Relaxed structures from a DFT study of the reaction Si-H + NH3 → Si-NH2 + H2 of one molecule with one Si-H bond in hydrogenated amorphous silicon carbonitride (SiCN:H) with 39% H (modelled as Si36N22C28H54)

They can include metastable forms, forms that only their symmetry keeps from distorting, and reference structures, such as a clean host or a free molecule. Many lattices were held, and may come from another functional. Learned potentials proposed many of the starting structures, and made any amorphous part.

A cell of the film after the reaction, with the volatile product taken out (28 C, 55 H, 23 N and 36 Si atoms), relaxed in r2SCAN+rVV10:
142
Lattice="11.2074 -0.1609 0 -0.1613 11.5685 -0.4409 -0.002 -0.445 11.0987" pbc="T T T"
C 5.499 8.266 -0.199
C 0.945 7.892 -0.141
Si 3.693 2.058 0.027
H 0.056 8.462 0.172
N 6.428 10.874 0.194
N 3.28 3.742 0.28
N 8.076 6.747 0.261
C 5.578 2.316 0.402
Si 4.606 6.778 0.464
Si 7.401 5.189 0.611
H 1.478 7.538 0.735
N 5.651 5.381 0.762
H 6.313 0.235 0.914
N 8.987 10.657 0.9
Si 2.813 10.932 0.899
H 9.835 11.222 0.904
H 8.514 7.225 1.044
Si 5.76 9.579 1.043
Si 4.818 3.914 1.132
H 1.022 1.81 1.211
H 10.729 2.367 1.199
H 5.844 1.735 1.294
N 3.137 1.106 1.371
H 0.542 10.928 1.474
N 4.26 10.157 1.723
N 0.175 1.977 1.75
H 2.974 8.01 1.797
C 3.635 7.165 1.987
C 1.4 10.566 2.042
N 7.06 9.081 2.063
H 3.021 6.291 2.228
H 1.268 9.488 2.202
C 8.044 4.572 2.254
H 9.14 4.555 2.304
H 7.692 3.547 2.441
Si 8.55 9.879 2.413
H 0.671 4.631 2.63
H 6.917 8.233 2.608
H 9.512 8.779 2.709
H 10.42 10.999 2.681
C 4.209 3.542 2.83
H 4.24 7.42 2.853
Si 3.433 1.842 2.988
H 3.482 4.326 3.076
H 7.675 5.196 3.078
H 5.707 1.184 3.373
Si 0.384 2.445 3.402
Si 4.437 10.65 3.392
N 0.394 4.171 3.493
H 4.983 3.576 3.597
C 4.758 0.891 3.841
H 1.246 7.13 3.803
Si 1.551 11.301 3.768
H 5.776 7.384 3.903
N 8.454 10.802 3.987
C 1.934 1.66 4.123
H 9.375 2.136 4.21
H 3.839 6.034 4.203
N 5.794 10.012 4.348
N 2.949 10.452 4.309
Si 10.193 -0.07 4.44
N 10.266 1.667 4.372
H 7.142 1.841 4.735
C 1.307 6.743 4.831
N 0.2 11.06 4.894
H 5.124 4.624 4.974
Si 0.508 5.04 4.981
H 9.382 5.668 5.045
Si 5.719 8.389 5.003
Si 7.092 11.016 5.079
Si 3.127 6.716 5.282
H 8.17 8.143 5.368
H 0.743 7.451 5.454
C 6.828 1.298 5.636
Si 4.971 1.209 5.658
C 10.016 5.072 5.714
H 9.548 4.089 5.836
C 4.014 8.305 5.828
Si 2.182 2.462 5.89
Si 3.379 10.102 5.939
N 1.523 4.08 6.013
C 7.304 7.89 5.997
H 7.277 4.496 6.089
H 7.252 6.796 6.088
Si 4.852 4.309 6.393
C 3.998 2.578 6.482
H 9.501 1.857 6.619
H 10.023 5.562 6.694
N 4.657 -0.158 6.763
H 0.152 2.086 6.939
C 6.681 4.089 6.917
C 3.653 5.733 6.892
Si 0.718 -0.202 7.042
C 7.267 10.592 6.971
C 1.108 1.601 7.182
Si 7.201 2.284 7.17
C 2.036 10.347 7.207
Si 2.04 4.943 7.434
H 1.595 9.358 7.359
Si 4.171 7.431 7.455
H 10.107 9.656 7.486
C 8.953 1.815 7.567
Si 7.166 8.8 7.626
H 1.072 6.051 7.685
C 10.307 10.718 7.696
H 6.94 4.686 7.798
Si 5.824 -0.236 8.062
N 5.652 8.055 8.092
Si 8.812 0.064 8.271
Si 4.42 2.209 8.315
H 9.487 2.423 8.307
C 6.121 1.534 8.508
H 10.744 10.718 8.711
N 2.005 3.891 8.83
N 3.241 8.041 8.835
H 0.675 8.706 8.776
Si 2.927 10.95 8.816
Si 1.559 2.192 8.87
N 4.619 3.788 8.998
C 4.731 10.519 9.016
H 6.944 6.178 9.212
H 5.54 4.03 9.35
H 9.105 8.529 9.3
C 3.108 1.248 9.394
H 7.909 4.019 9.415
Si 4.778 8.712 9.422
C 8.031 8.758 9.4
H 3.255 6.543 9.712
Si 1.802 8.536 9.719
H 0.435 1.987 9.835
Si 3.269 4.252 9.959
C 8.349 0.402 10.105
Si 6.955 1.804 10.177
Si 7.191 7.255 10.205
H 5.131 -0.448 10.336
N 2.346 10.096 10.331
C 7.87 3.481 10.371
N 3.413 5.839 10.437
H 0.586 6.566 10.409
H 9.263 0.866 10.516
H 8.931 3.258 10.577
Si 7.97 10.341 10.574

A cell of the film after the reaction, with the volatile product taken out (28 C, 55 H, 23 N and 36 Si atoms), relaxed in r2SCAN+rVV10:
142
Lattice="11.2074 -0.1609 0 -0.1613 11.5685 -0.4409 -0.002 -0.445 11.0987" pbc="T T T"
C 5.503 8.287 -0.197
C 0.961 7.896 -0.142
Si 3.695 2.075 0.032
N 8.083 6.754 0.244
H 0.047 8.435 0.151
N 3.287 3.757 0.28
N 6.519 10.903 0.326
C 5.584 2.323 0.402
Si 4.61 6.793 0.465
Si 7.405 5.197 0.601
H 1.486 7.562 0.747
H 10.036 10.375 0.717
H 6.216 0.229 0.765
N 5.656 5.394 0.76
N 9.035 10.492 0.864
Si 2.816 10.96 0.9
H 0.703 2.258 1.038
H 8.505 7.235 1.035
Si 4.824 3.926 1.135
Si 5.762 9.584 1.067
H 5.86 1.746 1.295
N 3.144 1.128 1.375
H 10.575 1.225 1.548
H 0.588 11.137 1.476
N 4.254 10.174 1.72
N -0.007 2.159 1.758
H 2.981 8.026 1.802
C 3.637 7.176 1.987
C 1.387 10.642 2.033
N 7.022 9.028 2.099
H 1.135 9.579 2.14
H 9.132 4.438 2.235
C 8.046 4.583 2.244
H 3.019 6.303 2.224
Si 8.52 9.812 2.42
H 7.599 3.607 2.483
H 6.863 8.176 2.631
H 0.194 4.663 2.659
H 9.494 8.725 2.725
H 10.415 10.978 2.665
C 4.211 3.56 2.832
H 4.243 7.426 2.856
Si 3.424 1.866 2.991
H 3.48 4.343 3.069
H 7.785 5.269 3.06
H 5.695 1.197 3.371
Si 0.363 2.472 3.407
Si 4.428 10.669 3.392
N 0.496 4.188 3.505
H 4.982 3.594 3.602
C 4.747 0.908 3.846
H 1.247 7.163 3.829
Si 1.552 11.334 3.776
H 5.758 7.386 3.913
N 8.446 10.782 3.964
C 1.926 1.691 4.136
H 9.348 2.096 4.15
H 3.835 6.048 4.207
N 10.242 1.645 4.345
N 5.782 10.025 4.348
N 2.942 10.467 4.311
Si 10.188 -0.089 4.421
H 7.141 1.852 4.729
C 1.313 6.774 4.857
N 0.197 11.072 4.893
H 5.13 4.642 4.979
Si 0.534 5.063 4.986
H 9.394 5.671 5.003
Si 5.712 8.402 5.002
Si 7.09 11.021 5.067
Si 3.131 6.732 5.289
H 8.167 8.15 5.357
H 0.755 7.478 5.489
C 6.833 1.304 5.63
Si 4.974 1.222 5.662
C 10.026 5.096 5.691
H 9.566 4.111 5.829
C 4.014 8.322 5.832
Si 2.19 2.481 5.894
Si 3.38 10.116 5.94
N 1.531 4.098 6.022
C 7.3 7.899 5.987
H 7.288 4.507 6.088
H 7.246 6.806 6.078
Si 4.862 4.324 6.398
C 4.006 2.594 6.488
H 9.508 1.856 6.619
H 10.016 5.61 6.659
N 4.659 -0.146 6.77
H 0.159 2.102 6.943
C 6.692 4.097 6.915
C 3.662 5.749 6.899
Si 0.721 -0.188 7.041
C 7.272 10.601 6.962
C 1.115 1.614 7.183
Si 7.211 2.291 7.166
C 2.042 10.362 7.212
Si 2.048 4.959 7.442
H 1.601 9.373 7.366
Si 4.174 7.447 7.456
H 10.12 9.662 7.491
C 8.96 1.819 7.568
Si 7.169 8.81 7.614
H 1.08 6.065 7.698
C 10.313 10.726 7.697
H 6.956 4.689 7.799
Si 5.834 -0.224 8.063
N 5.654 8.075 8.09
Si 8.815 0.069 8.271
Si 4.431 2.224 8.319
H 9.494 2.428 8.307
C 6.131 1.545 8.507
H 10.753 10.733 8.711
N 2.018 3.9 8.831
N 3.248 8.064 8.838
H 0.68 8.721 8.783
Si 2.938 10.965 8.82
Si 1.568 2.203 8.873
N 4.631 3.801 9.001
C 4.755 10.535 9.037
H 6.924 6.181 9.211
H 9.105 8.527 9.28
C 3.119 1.261 9.396
H 5.552 4.042 9.355
H 7.955 4.009 9.414
Si 4.787 8.724 9.427
C 8.031 8.759 9.378
H 3.263 6.557 9.708
Si 1.811 8.552 9.722
H 0.446 1.998 9.838
Si 3.28 4.266 9.96
C 8.348 0.394 10.108
Si 6.962 1.812 10.178
Si 7.19 7.262 10.196
H 5.133 -0.409 10.347
N 2.349 10.114 10.332
C 7.884 3.481 10.374
N 3.421 5.855 10.433
H 0.634 6.557 10.41
H 9.254 0.871 10.525
H 8.934 3.245 10.62
Si 7.991 10.326 10.578

A cell of the film with the gas or its products, at a minimum along the reaction's path (28 C, 57 H, 23 N and 36 Si atoms), relaxed in r2SCAN+rVV10:
144
Lattice="11.5693 0.2679 -0.4327 0.2692 11.4984 0.0281 -0.4302 0.0328 11.6362" pbc="T T T"
H 5.542 7.826 -0.151
Si 4.605 1.323 -0.14
H 8.478 6.774 0.137
H 9.962 6.081 0.184
C 7.897 11.062 0.163
H 8.299 3.39 0.332
Si 8.844 0.973 0.365
N 4.987 2.974 0.444
C 5.405 6.884 0.392
H 0.423 3.445 0.622
H 0.571 5.334 0.744
N 9.301 6.641 0.726
C 0.208 2.4 0.829
H 11.43 8.445 0.782
H 3.586 9.723 0.753
C 8.043 2.585 1.041
Si 3.44 3.661 1.001
Si 3.697 6.776 1.131
H 4.807 10.806 1.129
Si 1.79 1.492 1.242
H 11.044 2.687 1.202
H 6.158 6.84 1.187
C 0.751 8.821 1.177
Si 0.374 10.65 1.246
C 5.075 0.241 1.29
H 9 6.047 1.498
C 10.195 0.277 1.605
Si 6.302 3.065 1.609
H 10.737 1.17 1.945
Si 7.004 11.009 1.865
N 1.809 11.404 1.895
H 8.609 2.835 1.957
H 6.46 4.5 1.987
C 3.385 5.181 2.015
C 2.927 2.389 2.324
H 4.084 8.899 2.361
H 11.576 6.863 2.475
C 3.489 7.997 2.546
H 4.301 5.033 2.615
Si 4.335 1.228 2.658
Si 1.673 8.413 2.759
N 6.302 9.759 2.901
N 7.813 0.346 3.014
N 5.743 2.196 3.029
H 6.906 8.981 3.173
Si 9.708 11.237 3.278
C 0.93 6.861 3.435
H 9.655 9.751 3.352
Si 2.134 5.447 3.482
Si 2.139 11.295 3.574
H 5.651 6.717 3.721
N 1.482 9.74 3.872
Si 6.898 1.405 4.048
Si 2.107 2.62 3.962
N 1.16 4.071 3.964
C 3.942 11.55 3.991
Si 4.317 7.283 4.095
N 1.061 1.224 4.192
Si 5.365 10.343 4.298
H 7.317 3.582 4.35
H 0.663 6.993 4.493
N 7.747 2.73 4.71
H 10.783 5.679 4.731
N 3.357 5.876 4.704
H 1.194 9.455 4.795
N 10.562 11.687 4.847
Si 11.397 1.542 4.956
N 10.52 3.045 4.97
H 5.468 4.375 5.032
C 5.933 0.342 5.219
C 4.768 8.763 5.226
Si 0.001 4.176 5.3
H 9.57 8.603 5.308
Si 4.185 1.026 5.522
C 3.247 2.736 5.498
Si 4.083 4.496 5.557
H 8.597 5.551 5.602
Si 8.979 3.09 5.846
H 3.89 9.06 5.819
H 5.533 8.423 5.943
H 8.372 9.711 5.995
H 6.536 0.182 6.121
C 9.367 9.275 6.147
H 1.56 10.101 6.286
Si 10.685 10.589 6.285
C 8.683 4.838 6.428
H 0.825 8.478 6.371
N 0.96 4.176 6.747
C 0.823 9.483 6.819
N 0.759 1.407 6.857
Si 1.926 2.739 6.932
H 1.525 5.02 6.863
N 3.838 0.249 7.011
H 7.741 4.865 6.99
H 9.482 5.187 7.094
H 9.34 8.672 7.061
H 4.535 10.821 7.071
N 8.553 2.059 7.234
N 4.09 4.901 7.236
H 7.588 2.393 7.372
H 4.193 5.875 7.501
H 5.522 2.865 8.033
H 7.212 10.959 8.019
C 10.658 11.46 7.975
Si 0.357 0.798 8.411
Si 4.34 3.69 8.444
H 2.917 8.607 8.367
Si 8.836 0.882 8.477
C 2.839 2.576 8.544
Si 1.696 9.463 8.469
Si 3.321 0.739 8.561
H 0.587 5.879 8.809
N 7.78 11.291 8.794
C 2.078 11.224 8.954
H 11.06 4.951 9.075
H 9.303 8.573 9.25
H 5.603 1.072 9.384
H 10.841 6.694 9.413
Si 10.934 10.309 9.5
N 0.212 2.126 9.589
H 4.671 4.364 9.716
C 0.01 5.629 9.703
N 0.647 8.841 9.734
C 4.696 0.662 9.835
H 6.69 9.233 9.924
C 9.434 9.325 10.044
H 8.542 2.618 10.143
Si 1.809 2.652 10.114
H 5.193 11.102 10.061
C 9.022 1.631 10.235
Si 7.807 10.193 10.178
Si 10.823 1.789 10.501
H 3.603 9.416 10.699
Si 1.936 11.223 10.784
H 9.685 8.766 10.953
C 0.073 11.246 11.149
N 2.028 4.029 11.18
Si 1.075 5.482 11.211
C 2.338 1.336 11.318
H 5.152 6.088 11.333
Si 1.391 8.476 11.299
H 6.644 11.649 11.323
C 2.783 9.683 11.376
N 2.035 6.887 11.499

A cell of the film with the gas or its products, at a minimum along the reaction's path (28 C, 57 H, 23 N and 36 Si atoms), relaxed in r2SCAN+rVV10:
144
Lattice="11.5693 0.2679 -0.4327 0.2692 11.4984 0.0281 -0.4302 0.0328 11.6362" pbc="T T T"
C 7.915 11.046 0.111
Si 8.856 0.963 0.314
H 8.309 3.378 0.279
C 5.409 6.875 0.331
N 5.001 2.965 0.393
H 0.443 3.436 0.565
H 0.51 5.337 0.571
H 11.453 8.434 0.716
H 3.603 9.714 0.703
C 0.227 2.392 0.778
Si 3.453 3.651 0.947
C 8.054 2.575 0.989
H 11.062 2.685 1.148
Si 3.708 6.763 1.079
H 6.168 6.926 1.119
C 0.767 8.816 1.124
H 4.827 10.796 1.071
C 5.095 0.231 1.234
Si 1.807 1.481 1.189
Si 0.389 10.647 1.194
C 10.21 0.27 1.552
Si 6.314 3.051 1.56
H 8.787 7.341 1.849
Si 7.017 10.984 1.817
N 1.826 11.391 1.843
H 10.752 1.165 1.889
H 8.622 2.826 1.904
H 6.468 4.487 1.94
C 3.395 5.169 1.964
C 2.945 2.376 2.272
H 4.096 8.884 2.312
H 11.6 6.821 2.4
C 3.498 7.983 2.495
Si 4.351 1.211 2.605
H 4.311 5.021 2.564
H 7.877 6.319 2.741
Si 1.687 8.401 2.708
N 8.354 7.222 2.765
N 6.324 9.737 2.848
N 7.831 0.332 2.959
N 5.757 2.181 2.979
H 6.909 8.912 3.047
Si 9.725 11.228 3.226
H 9.687 9.743 3.297
Si 2.148 5.431 3.429
C 0.939 6.843 3.373
H 9.123 7.128 3.429
Si 2.157 11.28 3.522
H 5.649 6.684 3.666
N 1.492 9.727 3.82
Si 2.124 2.605 3.908
N 1.173 4.056 3.906
C 3.961 11.529 3.937
Si 6.913 1.386 3.993
Si 4.327 7.266 4.044
N 1.077 1.21 4.139
Si 5.391 10.315 4.236
H 7.296 3.562 4.329
H 0.655 6.971 4.427
N 7.761 2.714 4.654
H 10.801 5.665 4.685
N 3.36 5.862 4.656
H 1.207 9.444 4.745
N 10.576 11.678 4.796
N 10.535 3.033 4.916
H 5.476 4.367 4.968
C 5.951 0.322 5.163
Si 0.019 4.159 5.245
C 4.787 8.743 5.172
Si -0.156 1.261 5.335
H 9.588 8.597 5.257
C 3.265 2.718 5.443
Si 4.204 1.004 5.466
Si 4.094 4.481 5.502
H 8.571 5.533 5.507
Si 8.993 3.082 5.787
H 3.914 9.043 5.771
H 5.557 8.399 5.882
H 8.384 9.702 5.927
C 9.378 9.27 6.094
H 6.825 11.661 6.092
H 1.574 10.085 6.233
Si 10.699 10.581 6.234
C 8.68 4.836 6.347
H 0.835 8.464 6.325
N 0.977 4.155 6.689
N 0.776 1.393 6.803
H 1.533 5.003 6.818
C 0.835 9.471 6.769
Si 1.946 2.722 6.876
H 7.742 4.86 6.916
N 3.855 0.233 6.958
H 9.476 5.217 6.997
H 9.342 8.667 7.007
H 4.55 10.804 7.019
N 8.575 2.062 7.186
N 4.11 4.886 7.181
H 7.609 2.395 7.325
H 4.214 5.861 7.445
C 10.674 11.453 7.922
H 5.54 2.85 7.979
H 7.229 10.961 7.962
H 2.929 8.593 8.316
Si 0.374 0.788 8.358
Si 8.854 0.88 8.425
Si 4.359 3.676 8.39
Si 1.711 9.453 8.416
Si 3.339 0.727 8.507
C 2.856 2.563 8.49
H 0.8 6.02 8.714
N 7.798 11.289 8.738
H 11.302 4.958 8.767
C 2.095 11.213 8.902
H 10.918 6.644 9.211
H 9.317 8.567 9.186
H 5.62 1.063 9.331
Si 10.95 10.305 9.445
N 0.23 2.115 9.537
C 0.157 5.648 9.518
H 4.688 4.35 9.661
N 0.661 8.835 9.684
C 4.713 0.653 9.782
H 6.7 9.233 9.857
C 9.446 9.318 9.981
H 5.21 11.093 10.01
Si 1.827 2.641 10.061
H 8.56 2.611 10.093
Si 7.817 10.189 10.118
C 9.038 1.623 10.184
Si 10.839 1.783 10.45
H 3.619 9.409 10.648
Si 1.952 11.214 10.732
H 9.709 8.756 10.883
N 2.044 4.02 11.124
Si 1.093 5.478 11.106
C 0.089 11.238 11.097
Si 1.41 8.467 11.245
C 2.355 1.326 11.266
H 5.185 6.037 11.334
C 2.799 9.675 11.325
H 6.657 11.631 11.276
Si 4.192 1.347 11.444
H 5.077 7.808 11.352
N 2.045 6.877 11.451

A cell of the film with the gas or its products, at a minimum along the reaction's path (28 C, 57 H, 23 N and 36 Si atoms), relaxed in r2SCAN+rVV10:
144
Lattice="11.5693 0.2679 -0.4327 0.2692 11.4984 0.0281 -0.4302 0.0328 11.6362" pbc="T T T"
C 7.863 11.035 0.02
Si 8.805 0.955 0.207
H 8.264 3.371 0.162
C 5.375 6.862 0.19
N 4.957 2.97 0.29
H 0.355 3.439 0.466
H 11.45 8.44 0.627
H 3.571 9.707 0.582
C 0.159 2.39 0.67
H 0.645 5.313 0.786
C 8.01 2.571 0.877
Si 3.417 3.657 0.855
H 10.999 2.668 1.045
Si 3.684 6.766 0.963
H 6.151 6.804 0.961
C 0.753 8.834 1.005
H 4.769 10.809 0.985
C 5.04 0.244 1.14
Si 1.753 1.5 1.084
Si 0.348 10.654 1.085
C 10.158 0.263 1.446
Si 6.274 3.063 1.45
Si 6.967 11.012 1.721
N 1.774 11.414 1.74
H 10.697 1.159 1.786
H 8.584 2.828 1.787
H 6.44 4.496 1.823
C 3.379 5.178 1.866
C 2.885 2.397 2.175
H 4.136 8.885 2.177
C 3.51 8.006 2.369
Si 4.298 1.238 2.506
H 4.3 5.035 2.458
H 0.072 6.619 2.643
Si 1.703 8.438 2.575
N 6.267 9.771 2.765
N 7.78 0.353 2.865
N 5.71 2.202 2.873
H 6.862 8.988 3.04
Si 9.674 11.238 3.126
C 0.961 6.887 3.221
H 9.609 9.749 3.198
Si 2.12 5.454 3.321
Si 2.106 11.312 3.419
H 10.326 6.182 3.613
H 5.645 6.725 3.592
N 1.479 9.744 3.706
Si 2.056 2.641 3.811
N 1.106 4.097 3.815
C 3.905 11.568 3.842
Si 6.859 1.414 3.898
Si 4.302 7.29 3.939
N 1.016 1.239 4.037
H 7.326 3.597 4.166
Si 5.323 10.359 4.156
H 0.643 7.012 4.262
N 3.334 5.889 4.547
N 10.574 5.881 4.547
N 7.702 2.739 4.568
H 1.272 9.428 4.641
N 10.532 11.683 4.684
Si 11.357 1.543 4.809
N 10.469 3.036 4.852
H 5.433 4.376 4.907
C 5.893 0.359 5.072
Si -0.071 4.188 5.144
C 4.728 8.775 5.077
H 9.791 6.004 5.173
H 9.527 8.581 5.199
C 3.196 2.756 5.347
Si 4.142 1.048 5.37
Si 4.043 4.51 5.413
Si 8.925 3.043 5.727
H 3.842 9.066 5.662
H 8.347 9.811 5.69
H 8.138 5.445 5.797
H 5.487 8.441 5.802
H 6.491 0.198 5.976
C 9.289 9.321 5.969
H 0.862 8.554 6.145
H 1.509 10.221 6.137
Si 10.654 10.587 6.123
C 8.542 4.709 6.503
H 11.229 7.113 6.545
N 0.884 4.184 6.597
C 0.813 9.531 6.638
N 0.726 1.405 6.707
H 1.439 5.036 6.708
Si 1.87 2.756 6.783
N 3.803 0.269 6.859
H 9.133 8.789 6.913
H 4.521 10.852 6.925
N 8.474 1.924 7.032
H 9.392 5.144 7.042
H 7.485 2.197 7.119
N 4.031 4.92 7.09
H 7.752 4.537 7.244
H 11.349 7.411 7.217
H 4.111 5.897 7.355
C 10.635 11.441 7.823
H 5.471 2.89 7.879
H 7.216 10.858 7.869
H 2.901 8.62 8.185
Si 0.325 0.795 8.26
Si 8.796 0.824 8.325
Si 4.287 3.711 8.297
Si 1.679 9.475 8.292
Si 3.285 0.758 8.408
C 2.79 2.592 8.395
N 7.75 11.226 8.653
H 0.22 5.253 8.81
C 2.052 11.229 8.801
H 9.286 8.549 9.098
H 5.573 1.09 9.23
H 10.87 6.737 9.287
Si 10.918 10.294 9.34
N 0.172 2.125 9.436
H 4.618 4.379 9.57
H 10.595 4.999 9.556
N 0.633 8.831 9.558
C 4.666 0.675 9.677
C -0.211 5.493 9.787
H 6.676 9.175 9.805
C 9.424 9.296 9.896
H 5.164 11.112 9.889
H 8.487 2.582 9.972
Si 1.765 2.656 9.969
Si 7.783 10.146 10.047
C 8.979 1.602 10.071
Si 10.781 1.778 10.339
H 3.588 9.429 10.523
Si 1.909 11.221 10.629
H 9.703 8.729 10.789
C 0.045 11.239 10.988
N 1.989 4.018 11.052
H 5.098 6.072 11.119
Si 1.38 8.465 11.121
C 2.305 1.334 11.165
Si 1.019 5.455 11.164
C 2.766 9.677 11.204
H 6.605 11.604 11.166
Si 4.142 1.355 11.343
N 1.997 6.871 11.346
H 5.077 7.838 11.286

A cell of the film after the reaction, with the volatile product taken out (28 C, 55 H, 23 N and 36 Si atoms), relaxed in r2SCAN+rVV10:
142
Lattice="11.5693 0.2679 -0.4327 0.2692 11.4984 0.0281 -0.4302 0.0328 11.6362" pbc="T T T"
C 7.851 11.038 0.023
Si 8.793 0.958 0.214
H 8.245 3.371 0.172
C 5.362 6.856 0.224
N 4.938 2.967 0.298
H 0.368 3.444 0.455
H 0.449 5.345 0.461
H 11.428 8.442 0.627
H 3.55 9.717 0.607
C 0.158 2.4 0.672
C 7.991 2.57 0.884
Si 3.392 3.659 0.851
H 10.992 2.691 1.042
Si 3.666 6.761 0.985
H 6.137 6.79 0.996
C 0.731 8.836 1.015
H 4.757 10.806 0.989
C 5.026 0.24 1.149
Si 1.74 1.497 1.093
Si 0.333 10.656 1.094
C 10.147 0.27 1.454
Si 6.254 3.059 1.46
Si 6.954 11.003 1.722
H 10.687 1.167 1.79
H 8.561 2.823 1.797
H 6.418 4.491 1.837
N 1.761 11.41 1.75
C 3.348 5.17 1.874
C 2.869 2.396 2.182
H 11.617 6.846 2.189
H 4.104 8.881 2.198
C 3.48 8 2.389
Si 4.28 1.233 2.515
H 4.265 5.009 2.469
Si 1.67 8.427 2.587
N 6.25 9.758 2.76
N 7.767 0.338 2.867
N 5.694 2.193 2.881
H 6.841 8.97 3.03
Si 9.664 11.236 3.131
C 0.927 6.867 3.206
H 9.611 9.747 3.201
Si 2.096 5.448 3.337
Si 2.084 11.303 3.431
H 5.62 6.714 3.592
N 1.445 9.738 3.716
Si 2.039 2.634 3.82
N 1.091 4.093 3.85
C 3.888 11.553 3.847
Si 6.848 1.398 3.897
N 0.996 1.234 4.043
H 10.175 6.262 3.992
Si 4.281 7.281 3.951
H 7.287 3.574 4.191
H 0.59 6.976 4.243
Si 5.309 10.344 4.153
N 7.707 2.717 4.552
N 3.316 5.878 4.56
H 1.177 9.43 4.638
N 10.516 11.682 4.699
Si 11.343 1.546 4.819
N 10.712 5.96 4.796
N 10.469 3.056 4.877
H 5.418 4.366 4.886
C 5.883 0.341 5.069
H 9.512 8.615 5.149
C 4.718 8.765 5.083
Si -0.042 4.195 5.218
C 3.197 2.733 5.35
Si 4.136 1.026 5.374
Si 4.035 4.493 5.414
Si 8.909 3.056 5.725
H 8.24 5.488 5.671
H 10.221 6.188 5.652
H 3.834 9.058 5.67
H 5.479 8.431 5.806
H 8.324 9.724 5.856
H 6.487 0.175 5.97
C 9.316 9.277 5.997
H 1.514 10.089 6.13
Si 10.646 10.58 6.136
H 0.779 8.463 6.22
C 8.449 4.729 6.432
N 0.925 4.14 6.646
N 0.725 1.38 6.709
C 0.781 9.469 6.666
Si 1.891 2.713 6.793
H 1.481 4.987 6.778
N 3.802 0.244 6.866
H 9.289 8.667 6.907
H 4.503 10.819 6.918
H 7.521 4.58 6.998
N 8.474 1.963 7.058
N 4.05 4.891 7.095
H 9.193 5.118 7.137
H 7.492 2.253 7.17
H 4.162 5.863 7.365
C 10.622 11.438 7.831
H 5.479 2.841 7.857
H 7.171 10.909 7.882
H 2.88 8.597 8.211
Si 0.318 0.782 8.265
Si 8.789 0.837 8.332
Si 4.307 3.67 8.291
Si 1.659 9.454 8.314
Si 3.286 0.726 8.418
C 2.806 2.557 8.402
H 11.287 4.972 8.642
H 0.748 6.076 8.622
N 7.74 11.242 8.656
C 2.042 11.212 8.809
H 10.851 6.636 9.12
H 9.271 8.555 9.105
H 5.565 1.063 9.245
N 0.171 2.116 9.437
C 0.112 5.668 9.412
Si 10.902 10.296 9.354
H 4.659 4.329 9.565
N 0.616 8.833 9.585
C 4.659 0.649 9.695
H 6.656 9.189 9.798
C 9.404 9.303 9.903
H 5.159 11.09 9.923
Si 1.768 2.645 9.965
H 8.483 2.589 9.981
Si 7.766 10.156 10.046
C 8.973 1.608 10.08
Si 10.776 1.783 10.346
H 3.578 9.427 10.552
Si 1.896 11.218 10.638
H 9.677 8.736 10.799
N 1.986 4.027 11.025
Si 1.041 5.488 11.005
C 0.033 11.243 10.998
H 5.086 6.07 11.148
Si 1.368 8.473 11.144
C 2.294 1.332 11.173
C 2.754 9.683 11.226
H 6.595 11.614 11.175
H 5.068 7.835 11.327
Si 4.13 1.35 11.352
N 1.998 6.882 11.361
